Relaxed structures: I-42d AgAlTe2(103) on C2/m Ga2O3(100)

1 cell of AgAlTe2(103) on 4 of Ga2O3(100), with [010] along [010]; the film is strained by +3.2% and −4.1% in the plane and +1.1% along its normal. The learned potential PET-MAD placed the film on the substrate, for up to three pairs of terminations. DFT then relaxed up to 6 Å on each side of the interface, with the rest of the substrate held and the rest of the film rigid, and the same atoms of each slab alone.

The strained slab of I-42d AgAlTe2(103) alone (12 Ag, 12 Al and 24 Te atoms), relaxed in r2SCAN+rVV10:
48
Lattice="-6.0793 0 0 -3.0397 -11.6139 0 0 0 33.6" pbc="T T F"
Te -1.23 -4.418 6.596
Te -7.658 -8.513 7.639
Al -2.374 -6.037 8.032
Te -4.509 -1.093 8.756
Ag -6.348 -3.363 8.9
Al -8.686 -10.423 9.015
Te -4.413 -5.567 9.59
Ag -6.134 -7.765 9.872
Te -4.674 -10.129 10.486
Al -3.03 -0.768 10.894
Te -1.564 -2.905 11.313
Al -3.027 -5.075 11.745
Te -7.566 -7.162 12.23
Ag -2.984 -9.492 12.613
Te -4.408 -0.102 13.047
Ag -6.021 -2.329 13.474
Te -4.532 -4.654 13.836
Al -6.039 -6.75 14.337
Te -4.666 -8.954 14.759
Al -6.034 -11.162 15.185
Te -1.487 -1.641 15.679
Ag -2.984 -3.963 16.041
Te -7.447 -6.187 16.474
Ag -2.981 -8.414 16.901
Te -7.572 -10.739 17.263
Al -6.039 -1.22 17.764
Te -4.666 -3.425 18.186
Al -6.034 -5.632 18.613
Te -4.527 -7.726 19.106
Ag -6.023 -10.047 19.468
Te -1.368 -0.657 19.901
Ag -2.981 -2.885 20.328
Te -1.492 -5.21 20.691
Al -3 -7.305 21.192
Te -7.705 -9.51 21.614
Al -6.09 -0.07 22.053
Te -4.513 -2.12 22.523
Ag -5.968 -4.457 22.897
Te -4.489 -6.822 23.309
Ag -6.333 -8.985 23.99
Te -4.537 -11.227 24.141
Al -3.091 -1.679 24.702
Al -2.538 -6.497 24.97
Te -1.756 -4.015 24.97
Ag -8.358 -10.587 25.694
Ag -5.806 -2.815 26.179
Te -7.398 -8.095 26.42
Te -4.024 -1.077 27

The interface (12 Ag, 12 Al, 64 Ga, 96 O and 24 Te atoms), relaxed in r2SCAN+rVV10:
208
Lattice="-6.0793 0 0 -3.0397 -11.6139 0 0 0 60.48" pbc="T T F"
O -7.601 -10.395 7.878
O -4.562 -10.395 7.878
O -7.599 -7.092 7.897
O -4.56 -7.092 7.897
O -4.562 -4.588 7.878
O -1.522 -4.588 7.878
O -4.56 -1.285 7.897
O -1.52 -1.285 7.897
Ga -6.081 -5.837 8.155
Ga -3.042 -5.837 8.155
Ga -6.081 -0.03 8.155
Ga -3.042 -0.03 8.155
Ga -7.6 -8.748 8.756
Ga -4.56 -8.748 8.756
Ga -4.56 -2.941 8.756
Ga -1.52 -2.941 8.756
O -6.08 -8.76 9.818
O -3.04 -8.76 9.818
O -6.08 -2.953 9.818
O -3.04 -2.953 9.818
O -6.079 -5.814 10.046
O -3.04 -5.814 10.046
O -6.079 -0.007 10.046
O -3.04 -0.007 10.046
Ga -7.599 -5.845 11.06
Ga -4.559 -5.845 11.06
Ga -4.559 -0.038 11.06
Ga -1.52 -0.038 11.06
Ga -6.081 -8.656 11.766
Ga -3.042 -8.656 11.766
Ga -6.081 -2.849 11.766
Ga -3.042 -2.849 11.766
O -7.601 -7.461 11.901
O -4.561 -7.461 11.901
O -4.561 -1.654 11.901
O -1.522 -1.654 11.901
O -7.6 -10.041 11.971
O -4.561 -10.041 11.971
O -4.561 -4.234 11.971
O -1.521 -4.234 11.971
O -6.079 -8.865 13.79
O -3.04 -8.865 13.79
O -6.079 -3.058 13.79
O -3.04 -3.058 13.79
O -6.079 -11.473 13.878
O -3.04 -11.473 13.878
O -6.079 -5.666 13.878
O -3.04 -5.666 13.878
Ga -7.599 -10.261 13.958
Ga -4.559 -10.261 13.958
Ga -4.559 -4.454 13.958
Ga -1.52 -4.454 13.958
Ga -6.079 -7.273 14.766
Ga -3.04 -7.273 14.766
Ga -6.079 -1.466 14.766
Ga -3.04 -1.466 14.766
O -7.599 -7.315 15.804
O -4.559 -7.315 15.804
O -4.559 -1.508 15.804
O -1.52 -1.508 15.804
O -7.599 -10.129 15.888
O -4.559 -10.129 15.888
O -4.559 -4.322 15.888
O -1.52 -4.322 15.888
Ga -6.079 -10.171 16.927
Ga -3.04 -10.171 16.927
Ga -6.079 -4.365 16.927
Ga -3.04 -4.365 16.927
Ga -7.599 -7.183 17.735
Ga -4.559 -7.183 17.735
Ga -4.559 -1.377 17.735
Ga -1.52 -1.377 17.735
O -6.079 -5.971 17.815
O -3.04 -5.971 17.815
O -6.079 -0.164 17.815
O -3.04 -0.164 17.815
O -6.079 -8.579 17.903
O -3.04 -8.579 17.903
O -6.079 -2.772 17.903
O -3.04 -2.772 17.903
O -7.599 -7.408 19.731
O -4.559 -7.408 19.731
O -4.559 -1.601 19.731
O -1.52 -1.601 19.731
O -7.599 -10.015 19.819
O -4.559 -10.015 19.819
O -4.559 -4.208 19.819
O -1.52 -4.208 19.819
Ga -6.079 -8.803 19.899
Ga -3.04 -8.803 19.899
Ga -6.079 -2.996 19.899
Ga -3.04 -2.996 19.899
Ga -7.599 -5.815 20.707
Ga -4.559 -5.815 20.707
Ga -4.559 -0.008 20.707
Ga -1.52 -0.008 20.707
O -6.079 -5.858 21.746
O -3.04 -5.858 21.746
O -6.079 -0.051 21.746
O -3.04 -0.051 21.746
O -6.079 -8.671 21.83
O -3.04 -8.671 21.83
O -6.079 -2.864 21.83
O -3.04 -2.864 21.83
Ga -7.599 -8.714 22.868
Ga -4.559 -8.714 22.868
Ga -4.559 -2.907 22.868
Ga -1.52 -2.907 22.868
Ga -6.079 -11.533 23.676
Ga -3.04 -11.533 23.676
Ga -6.079 -5.726 23.676
Ga -3.04 -5.726 23.676
O -7.599 -10.321 23.756
O -4.559 -10.321 23.756
O -7.599 -7.122 23.844
O -4.559 -7.122 23.844
O -4.559 -4.514 23.756
O -1.52 -4.514 23.756
O -4.559 -1.315 23.844
O -1.52 -1.315 23.844
O -6.083 -8.539 25.743
O -3.031 -8.537 25.741
O -6.082 -5.947 25.662
O -3.037 -5.945 25.663
O -6.082 -2.723 25.741
O -3.039 -2.726 25.739
O -6.072 -0.142 25.667
O -3.046 -0.142 25.667
Ga -4.558 -7.342 25.845
Ga -7.597 -7.332 25.85
Ga -4.559 -1.529 25.856
Ga -1.522 -1.524 25.855
Ga -6.095 -10.15 26.6
Ga -3.016 -10.148 26.595
Ga -6.088 -4.339 26.585
Ga -3.036 -4.339 26.591
O -4.553 -10.205 27.576
O -4.564 -4.354 27.596
O -1.52 -4.36 27.619
O -7.597 -10.198 27.65
O -7.596 -7.217 27.789
O -4.556 -7.208 27.771
O -4.558 -1.424 27.811
O -1.526 -1.434 27.802
Ga -6.07 -7.217 28.832
Ga -3.043 -7.236 28.83
Ga -6.084 -1.46 28.847
Ga -3.039 -1.434 28.872
Ga -4.567 -10.131 29.45
Ga -4.561 -4.345 29.485
Ga -1.524 -4.346 29.528
Ga -7.567 -10.126 29.582
O -6.037 -8.869 29.661
O -3.061 -8.899 29.659
O -6.072 -5.596 29.741
O -3.054 -5.604 29.72
O -3.049 -3.082 29.748
O -3.07 -11.451 29.791
O -6.05 -11.41 29.759
O -6.077 -3.083 29.756
Ag -3.499 -11.609 32.157
Te -7.792 -9.606 32.463
Te -1.763 -4.972 32.812
Ag -2.892 -7.349 33.514
Te -2.084 -0.918 34.061
Al -3.009 -3.329 34.215
Al -6.546 -10.317 34.558
Te -5.039 -8.185 35.082
Ag -6.814 -5.952 35.198
Te -4.934 -3.767 35.876
Ag -0.413 -1.442 36.246
Te -8.037 -10.75 36.678
Al -3.496 -8.65 37.134
Te -2.084 -6.461 37.578
Al -3.452 -4.253 38.005
Te -1.945 -2.159 38.498
Ag -6.481 -11.452 38.86
Te -4.866 -9.228 39.293
Ag -6.479 -7.001 39.72
Te -4.99 -4.675 40.083
Al -6.497 -2.58 40.584
Te -5.124 -0.376 41.006
Al -3.452 -9.782 41.432
Te -8.024 -7.689 41.926
Ag -3.442 -5.367 42.287
Te -1.826 -3.143 42.721
Ag -3.439 -0.916 43.148
Te -4.99 -10.205 43.51
Al -6.497 -8.109 44.011
Te -5.124 -5.905 44.433
Al -6.492 -3.697 44.859
Te -4.985 -1.604 45.353
Ag -3.442 -10.896 45.714
Te -7.905 -8.672 46.148
Ag -3.439 -6.445 46.575
Te -1.952 -4.105 46.952
Al -3.49 -2.021 47.443
Te -5.062 -11.474 47.881
Al -6.514 -9.333 48.294
Te -5.128 -7.084 48.703
Ag -6.609 -4.738 49.298
Te -4.878 -2.535 49.591
Al -3.069 -7.377 50.184
Ag -0.695 -0.325 50.283
Te -8.005 -9.656 50.415
Al -2.854 -3.028 51.157
Te -2.026 -5.485 51.572
Te -1.724 -1.38 52.576

The strained slab of I-42d AgAlTe2(103) alone (12 Ag, 12 Al and 24 Te atoms), relaxed in r2SCAN+rVV10:
48
Lattice="-6.0793 0 0 -3.0397 -11.6139 0 0 0 33.6" pbc="T T F"
Te -7.515 -9.655 6.596
Te -1.776 -5.079 7.196
Ag -3.219 -11.396 7.4
Ag -2.709 -7.583 7.924
Te -2.204 -0.97 8.604
Al -2.963 -3.459 8.655
Al -6.584 -10.24 8.899
Te -4.981 -8.182 9.459
Ag -6.806 -5.968 9.602
Te -4.933 -3.785 10.294
Ag -6.439 -1.424 10.68
Te -8.008 -10.708 11.072
Al -3.497 -8.649 11.55
Te -2.074 -6.472 11.992
Al -3.442 -4.264 12.418
Te -1.935 -2.17 12.912
Ag -6.472 -11.463 13.273
Te -4.856 -9.239 13.707
Ag -6.469 -7.012 14.134
Te -4.98 -4.686 14.496
Al -6.487 -2.591 14.997
Te -5.114 -0.387 15.419
Al -3.442 -9.793 15.846
Te -8.015 -7.7 16.339
Ag -3.432 -5.378 16.701
Te -1.816 -3.154 17.134
Ag -3.429 -0.927 17.561
Te -4.98 -10.216 17.924
Al -6.487 -8.121 18.425
Te -5.114 -5.916 18.846
Al -6.482 -3.708 19.273
Te -4.975 -1.615 19.767
Ag -3.432 -10.908 20.128
Te -7.895 -8.683 20.562
Ag -3.429 -6.456 20.989
Te -1.942 -4.116 21.366
Al -3.48 -2.032 21.856
Te -5.053 -11.485 22.294
Al -6.504 -9.344 22.708
Te -5.118 -7.095 23.116
Ag -6.599 -4.749 23.711
Te -4.868 -2.546 24.005
Al -3.059 -7.388 24.598
Ag -0.685 -0.336 24.696
Te -7.995 -9.667 24.828
Al -2.844 -3.039 25.57
Te -2.016 -5.496 25.986
Te -1.714 -1.391 26.99
